Relaxed surfaces of Cr2Nb8O7 (I4/mmm)

Miller indices refer to the conventional cell with roughly a = 4.2 Å, c = 23.9 Å. A slab's termination, or an adsorbate's site, needn't be the most stable one. Unless it was free, the lattice is the bulk crystal's, which may come from another functional.

A (001) slab (2 Cr, 8 Nb and 7 O atoms), relaxed in r2SCAN with the first 6 atoms held:
17
Lattice="4.247 0 0 0 4.247 0 0 0 24.607" pbc="T T F"
Nb 2.123 0 10.874
Nb 0 2.123 10.874
O 2.123 2.123 11.122
O 2.123 0 13.048
O 0 2.123 13.048
Nb 0 0 13.062
O 0 0 7.306
Nb 2.123 0 7.69
Nb 0 2.123 7.69
Cr 2.123 2.123 9.123
Cr 0 0 9.379
O 2.123 2.123 15.083
Nb 2.123 0 15.177
Nb 0 2.123 15.177
Nb 0 0 17.101
O 2.123 0 17.204
O 0 2.123 17.204

A (100) slab (12 Cr, 48 Nb and 42 O atoms), relaxed in r2SCAN:
102
Lattice="4.247 0 0 0 23.5067 0 0 0 25.3975" pbc="T T F"
O 2.123 2.044 7.045
O 2.123 21.462 7.045
O 0 7.565 7.275
O 0 15.941 7.275
Nb 2.123 7.456 7.421
O 2.123 9.674 7.387
O 0 11.753 7.379
O 2.123 13.833 7.387
Nb 2.123 16.051 7.421
Nb 0 2.016 7.497
Nb 2.123 4.225 7.452
Cr 0 5.627 7.455
Nb 2.123 11.753 7.474
Cr 0 17.88 7.455
Nb 2.123 19.282 7.452
Nb 0 21.49 7.497
Nb 2.123 0 7.551
Nb 0 7.498 9.431
Nb 2.123 9.665 9.376
Nb 0 11.753 9.388
Nb 2.123 13.842 9.376
Nb 0 16.009 9.431
Nb 0 0 9.463
O 0 2.082 9.537
O 2.123 3.988 9.546
Nb 0 4.255 9.499
Cr 2.123 6.004 9.471
O 0 9.658 9.512
O 0 13.848 9.512
Cr 2.123 17.502 9.471
Nb 0 19.252 9.499
O 2.123 19.519 9.546
O 0 21.425 9.537
O 2.123 0 9.583
O 2.123 2.085 11.633
Cr 0 5.734 11.637
Nb 2.123 7.498 11.615
O 0 7.736 11.596
O 2.123 9.669 11.59
O 0 11.753 11.577
Nb 2.123 11.753 11.64
O 2.123 13.838 11.59
O 0 15.77 11.596
Nb 2.123 16.008 11.615
Cr 0 17.772 11.637
O 2.123 21.422 11.633
Nb 2.123 0 11.75
Nb 0 2.064 11.732
Nb 2.123 4.261 11.678
Nb 2.123 19.245 11.678
Nb 0 21.442 11.732
Nb 0 11.753 13.648
Nb 0 7.492 13.72
Nb 2.123 9.689 13.665
Nb 2.123 13.818 13.665
Nb 0 16.015 13.72
Nb 0 0 13.757
O 2.123 0 13.821
O 0 2.084 13.807
O 2.123 4.017 13.802
Nb 0 4.255 13.783
Cr 2.123 6.019 13.76
O 0 9.668 13.765
O 0 13.838 13.765
Cr 2.123 17.488 13.76
Nb 0 19.252 13.783
O 2.123 19.49 13.802
O 0 21.422 13.807
O 0 11.753 15.815
O 2.123 2.095 15.885
Cr 0 5.749 15.927
Nb 2.123 7.498 15.899
O 0 7.766 15.851
O 2.123 9.671 15.861
Nb 2.123 11.753 15.934
O 2.123 13.835 15.861
O 0 15.741 15.851
Nb 2.123 16.008 15.899
Cr 0 17.758 15.927
O 2.123 21.412 15.885
Nb 2.123 0 16.009
Nb 0 2.088 16.022
Nb 2.123 4.255 15.967
Nb 2.123 19.251 15.967
Nb 0 21.418 16.022
Nb 0 11.753 17.846
Nb 0 0 17.924
Cr 2.123 6.126 17.943
Nb 0 7.528 17.946
Nb 2.123 9.737 17.9
Nb 2.123 13.77 17.9
Nb 0 15.978 17.946
Cr 2.123 17.38 17.943
O 2.123 0 18.019
O 0 2.079 18.01
Nb 0 4.298 17.977
Nb 0 19.209 17.977
O 0 21.427 18.01
O 2.123 4.188 18.122
O 2.123 19.319 18.122
O 0 9.709 18.353
O 0 13.798 18.353

A (101) slab (6 Cr, 24 Nb and 21 O atoms), relaxed in r2SCAN with the first 20 atoms held:
51
Lattice="4.247 0 0 -2.1235 11.9436 0 0 0 27.0053" pbc="T T F"
Cr 0 4.889 11.257
Nb 2.123 6.62 11.569
O 0 6.864 11.613
O 2.123 8.76 11.956
O 0 10.811 12.327
Nb 2.123 10.811 12.327
O 0 0.918 12.697
O 2.123 2.814 13.04
Nb 0 3.059 13.084
Cr 2.123 4.789 13.396
Nb 0 6.242 13.659
O 0 8.382 14.046
Nb 2.123 8.396 14.048
Nb 0 10.433 14.416
Nb 0 0.527 14.784
O 2.123 0.541 14.787
Nb 2.123 2.681 15.173
Cr 0 4.134 15.436
Nb 2.123 5.865 15.749
O 0 6.109 15.793
O 0 7.618 7.346
Nb 2.123 7.636 7.479
O 2.123 9.585 7.829
O 0 11.582 8.218
Nb 2.123 11.637 8.334
O 0 1.68 8.57
O 2.123 3.731 8.872
Nb 0 3.86 8.997
Cr 2.123 5.639 9.272
Nb 0 7.01 9.319
Nb 2.123 9.086 9.815
O 0 9.12 9.922
Nb 0 11.208 10.197
Nb 0 1.309 10.569
O 2.123 1.308 10.667
Nb 2.123 3.444 10.978
O 2.123 7.981 16.155
O 0 10.033 16.5
Nb 2.123 10.018 16.6
O 0 0.136 16.898
O 2.123 2.041 17.21
Nb 0 2.291 17.338
Cr 2.123 4.042 17.621
Nb 0 5.434 17.861
Nb 2.123 7.671 18.169
Nb 0 9.637 18.491
O 0 7.539 18.571
Nb 2.123 11.645 18.899
Nb 2.123 1.799 19.262
O 0 11.561 19.341
Cr 0 3.288 19.429
